Relaxed structures from a DFT study of CHNH2 adsorbed on Al/Rh-terminated RhAl(110)

They can include metastable forms and reference structures, such as a clean host or a free molecule. Learned potentials proposed many of the starting structures, and made any amorphous part.

A slab (Al32CH3NRh32), relaxed in rev-vdW-DF2 with the first 32 atoms held:
69
Lattice="10.3569 0 0 -3.4523 9.7646 0 0 0 22.5" pbc="T T F"
Rh 0.863 1.221 6
Al 3.452 1.221 6
Rh 6.042 1.221 6
Al 8.631 1.221 6
Al 0 3.662 6
Rh 2.589 3.662 6
Al 5.178 3.662 6
Rh 7.768 3.662 6
Rh -0.863 6.103 6
Al 1.726 6.103 6
Rh 4.315 6.103 6
Al 6.905 6.103 6
Al -1.726 8.544 6
Rh 0.863 8.544 6
Al 3.452 8.544 6
Rh 6.042 8.544 6
Al 0 0 8.114
Rh 2.589 0 8.114
Al 5.178 0 8.114
Rh 7.768 0 8.114
Rh -0.863 2.441 8.114
Al 1.726 2.441 8.114
Rh 4.315 2.441 8.114
Al 6.905 2.441 8.114
Al -1.726 4.882 8.114
Rh 0.863 4.882 8.114
Al 3.452 4.882 8.114
Rh 6.042 4.882 8.114
Rh -2.589 7.324 8.114
Al 0 7.324 8.114
Rh 2.589 7.324 8.114
Al 5.179 7.324 8.114
Rh 0.864 1.218 10.184
Al 3.453 1.225 10.245
Rh 6.043 1.22 10.183
Al 8.627 1.214 10.246
Rh 2.552 3.689 10.203
Al 5.175 3.66 10.246
Rh 7.765 3.662 10.184
Rh -0.825 6.077 10.203
Rh 4.316 6.104 10.186
Al 6.908 6.105 10.245
Al -1.726 8.54 10.246
Rh 0.864 8.545 10.186
Al 3.456 8.549 10.25
Rh 6.04 8.545 10.183
Al -0.009 3.649 10.27
Al 1.735 6.116 10.268
Rh 4.313 2.444 12.241
Rh -2.586 7.322 12.241
Rh 7.77 0.003 12.259
Rh 9.478 2.419 12.258
Rh 6.04 4.883 12.253
Rh 2.601 7.34 12.259
Rh -0.861 9.763 12.253
Al 5.184 0.014 12.446
Al 1.734 2.417 12.4
Rh 0.86 4.878 12.441
Al 3.472 4.88 12.411
Al 8.606 4.882 12.401
Al -0.009 7.341 12.41
Al 5.19 7.333 12.446
Al 6.897 2.435 12.456
Al 6.902 9.755 12.456
C 0.845 4.854 14.421
H -0.298 3.219 14.847
H 1.382 5.621 14.998
N 0.246 3.997 15.235
H 0.304 4.078 16.25

A slab (Al32CH3NRh32), relaxed in rev-vdW-DF2 with the first 32 atoms held:
69
Lattice="10.3569 0 0 -3.4523 9.7646 0 0 0 22.5" pbc="T T F"
Rh 0.863 1.221 6
Al 3.452 1.221 6
Rh 6.042 1.221 6
Al 8.631 1.221 6
Al 0 3.662 6
Rh 2.589 3.662 6
Al 5.178 3.662 6
Rh 7.768 3.662 6
Rh -0.863 6.103 6
Al 1.726 6.103 6
Rh 4.315 6.103 6
Al 6.905 6.103 6
Al -1.726 8.544 6
Rh 0.863 8.544 6
Al 3.452 8.544 6
Rh 6.042 8.544 6
Al 0 0 8.114
Rh 2.589 0 8.114
Al 5.178 0 8.114
Rh 7.768 0 8.114
Rh -0.863 2.441 8.114
Al 1.726 2.441 8.114
Rh 4.315 2.441 8.114
Al 6.905 2.441 8.114
Al -1.726 4.882 8.114
Rh 0.863 4.882 8.114
Al 3.452 4.882 8.114
Rh 6.042 4.882 8.114
Rh -2.589 7.324 8.114
Al 0 7.324 8.114
Rh 2.589 7.324 8.114
Al 5.179 7.324 8.114
Rh 0.853 1.226 10.186
Al 3.445 1.226 10.243
Rh 6.057 1.223 10.184
Al 8.633 1.22 10.245
Rh 2.581 3.67 10.186
Al 5.175 3.661 10.23
Rh 7.78 3.653 10.181
Rh -0.851 6.094 10.181
Al 1.728 6.101 10.245
Rh 4.31 6.119 10.211
Al 6.911 6.098 10.246
Al -1.727 8.547 10.23
Rh 0.866 8.528 10.184
Rh 6.025 8.543 10.211
Al 0.001 3.661 10.26
Al 3.448 8.547 10.271
Rh 2.557 0.004 12.244
Rh 4.3 2.47 12.244
Rh 6.052 4.834 12.228
Rh -2.541 7.33 12.228
Rh 9.464 2.411 12.262
Rh 0.881 4.92 12.262
Al 5.085 0.066 12.369
Al 1.718 2.447 12.42
Al -1.724 4.881 12.396
Al 3.45 4.921 12.434
Rh 2.612 7.431 12.373
Rh 4.221 9.707 12.374
Al 6.867 9.753 12.434
Al 6.891 2.403 12.481
Al 0.031 7.349 12.481
Al 5.301 7.237 12.559
C 3.661 8.396 13.928
N 4.8 7.59 14.469
H 3.065 8.818 14.75
H 4.485 6.787 15.03
H 5.451 8.154 15.031

A slab (Al32CH3NRh32), relaxed in rev-vdW-DF2 with the first 32 atoms held:
69
Lattice="10.3569 0 0 -3.4523 9.7646 0 0 0 22.5" pbc="T T F"
Rh 0.863 1.221 6
Al 3.452 1.221 6
Rh 6.042 1.221 6
Al 8.631 1.221 6
Al 0 3.662 6
Rh 2.589 3.662 6
Al 5.178 3.662 6
Rh 7.768 3.662 6
Rh -0.863 6.103 6
Al 1.726 6.103 6
Rh 4.315 6.103 6
Al 6.905 6.103 6
Al -1.726 8.544 6
Rh 0.863 8.544 6
Al 3.452 8.544 6
Rh 6.042 8.544 6
Al 0 0 8.114
Rh 2.589 0 8.114
Al 5.178 0 8.114
Rh 7.768 0 8.114
Rh -0.863 2.441 8.114
Al 1.726 2.441 8.114
Rh 4.315 2.441 8.114
Al 6.905 2.441 8.114
Al -1.726 4.882 8.114
Rh 0.863 4.882 8.114
Al 3.452 4.882 8.114
Rh 6.042 4.882 8.114
Rh -2.589 7.324 8.114
Al 0 7.324 8.114
Rh 2.589 7.324 8.114
Al 5.179 7.324 8.114
Rh 0.828 1.245 10.193
Al 3.449 1.218 10.249
Rh 6.04 1.22 10.187
Rh 7.809 3.633 10.207
Rh 2.591 3.664 10.183
Al 5.184 3.663 10.247
Rh -0.864 6.105 10.187
Rh 4.315 6.103 10.184
Al 6.905 6.097 10.247
Al -1.725 8.548 10.249
Rh 0.861 8.545 10.187
Rh 6.04 8.542 10.183
Al 8.621 1.21 10.264
Al 0.007 3.674 10.264
Al 1.727 6.107 10.252
Al 3.449 8.542 10.252
Rh 6.047 4.878 12.246
Rh 2.573 0.011 12.256
Rh 4.315 2.443 12.256
Rh 0.864 4.891 12.26
Rh 2.587 7.325 12.259
Rh 7.766 7.324 12.256
Rh 4.308 9.761 12.26
Al 1.75 2.447 12.376
Al 6.883 2.443 12.412
Al 3.462 4.891 12.443
Al 8.621 4.902 12.411
Al -0.001 7.342 12.449
Al 5.173 7.311 12.444
Al 6.906 9.739 12.374
Al 1.708 9.76 12.449
Rh -0.859 2.439 12.487
C -0.767 2.376 14.463
H 0.861 1.208 14.91
H 8.836 2.921 15.053
N 0.082 1.766 15.277
H 0 1.829 16.291

A slab (Al32CH3NRh32), relaxed in rev-vdW-DF2 with the first 32 atoms held:
69
Lattice="10.3569 0 0 -3.4523 9.7646 0 0 0 22.5" pbc="T T F"
Rh 0.863 1.221 6
Al 3.452 1.221 6
Rh 6.042 1.221 6
Al 8.631 1.221 6
Al 0 3.662 6
Rh 2.589 3.662 6
Al 5.178 3.662 6
Rh 7.768 3.662 6
Rh -0.863 6.103 6
Al 1.726 6.103 6
Rh 4.315 6.103 6
Al 6.905 6.103 6
Al -1.726 8.544 6
Rh 0.863 8.544 6
Al 3.452 8.544 6
Rh 6.042 8.544 6
Al 0 0 8.114
Rh 2.589 0 8.114
Al 5.178 0 8.114
Rh 7.768 0 8.114
Rh -0.863 2.441 8.114
Al 1.726 2.441 8.114
Rh 4.315 2.441 8.114
Al 6.905 2.441 8.114
Al -1.726 4.882 8.114
Rh 0.863 4.882 8.114
Al 3.452 4.882 8.114
Rh 6.042 4.882 8.114
Rh -2.589 7.324 8.114
Al 0 7.324 8.114
Rh 2.589 7.324 8.114
Al 5.179 7.324 8.114
Rh 0.85 1.208 10.212
Al 3.45 1.225 10.239
Rh 6.042 1.218 10.173
Al 0.006 3.662 10.24
Rh 2.588 3.662 10.184
Al 5.172 3.659 10.233
Rh 7.764 3.666 10.174
Rh -0.843 6.093 10.171
Al 1.732 6.1 10.237
Rh 4.318 6.109 10.196
Al 6.905 6.108 10.233
Al -1.729 8.548 10.237
Rh 0.864 8.547 10.18
Al 8.629 1.219 10.258
Rh 6.026 8.546 10.252
Al 3.452 8.552 10.259
Rh 2.612 0.001 12.243
Rh 4.309 2.448 12.245
Rh -0.873 2.487 12.23
Rh 6.042 4.874 12.23
Rh -2.518 7.284 12.208
Rh 2.585 7.312 12.236
Rh 7.708 0.083 12.301
Rh 0.875 4.885 12.252
Al 5.182 0.014 12.431
Al 1.728 2.442 12.431
Al 6.877 2.466 12.418
Al -1.713 4.881 12.425
Al 3.455 4.877 12.436
Al 0.026 7.319 12.424
Al 5.194 7.295 12.529
Al -3.39 9.751 12.552
C 5.538 9.433 13.941
N 5.363 8.009 14.403
H 8.856 0.368 14.776
H 4.492 7.893 14.938
H 6.143 7.677 14.982

A slab (Al32CH3NRh32), relaxed in rev-vdW-DF2 with the first 32 atoms held:
69
Lattice="10.3569 0 0 -3.4523 9.7646 0 0 0 22.5" pbc="T T F"
Rh 0.863 1.221 6
Al 3.452 1.221 6
Rh 6.042 1.221 6
Al 8.631 1.221 6
Al 0 3.662 6
Rh 2.589 3.662 6
Al 5.178 3.662 6
Rh 7.768 3.662 6
Rh -0.863 6.103 6
Al 1.726 6.103 6
Rh 4.315 6.103 6
Al 6.905 6.103 6
Al -1.726 8.544 6
Rh 0.863 8.544 6
Al 3.452 8.544 6
Rh 6.042 8.544 6
Al 0 0 8.114
Rh 2.589 0 8.114
Al 5.178 0 8.114
Rh 7.768 0 8.114
Rh -0.863 2.441 8.114
Al 1.726 2.441 8.114
Rh 4.315 2.441 8.114
Al 6.905 2.441 8.114
Al -1.726 4.882 8.114
Rh 0.863 4.882 8.114
Al 3.452 4.882 8.114
Rh 6.042 4.882 8.114
Rh -2.589 7.324 8.114
Al 0 7.324 8.114
Rh 2.589 7.324 8.114
Al 5.179 7.324 8.114
Rh 0.863 1.219 10.187
Al 3.452 1.227 10.247
Rh 6.042 1.22 10.184
Rh 2.548 3.691 10.208
Al 5.173 3.66 10.247
Rh 7.766 3.659 10.183
Rh -0.828 6.078 10.193
Rh 4.317 6.103 10.187
Al 6.908 6.106 10.249
Al -1.728 8.54 10.249
Rh 0.865 8.546 10.183
Rh 6.043 8.543 10.187
Al 8.63 1.216 10.252
Al -0.007 3.65 10.264
Al 1.735 6.113 10.264
Al 3.456 8.546 10.252
Rh 4.31 2.445 12.246
Rh 2.591 0 12.256
Rh 9.493 2.433 12.26
Rh 6.042 4.88 12.256
Rh -2.573 7.312 12.255
Rh 2.597 7.327 12.26
Rh 4.318 9.763 12.259
Al 5.183 0.013 12.443
Al 1.735 2.422 12.412
Al 6.894 2.432 12.443
Al 3.474 4.88 12.412
Al 8.606 4.876 12.374
Al -0.002 7.35 12.374
Al 5.196 7.329 12.449
Al 6.906 9.746 12.449
Rh 0.859 4.886 12.488
C 0.761 4.957 14.464
H -0.877 6.114 14.902
H 1.52 4.422 15.058
N -0.095 5.562 15.273
H -0.014 5.506 16.288
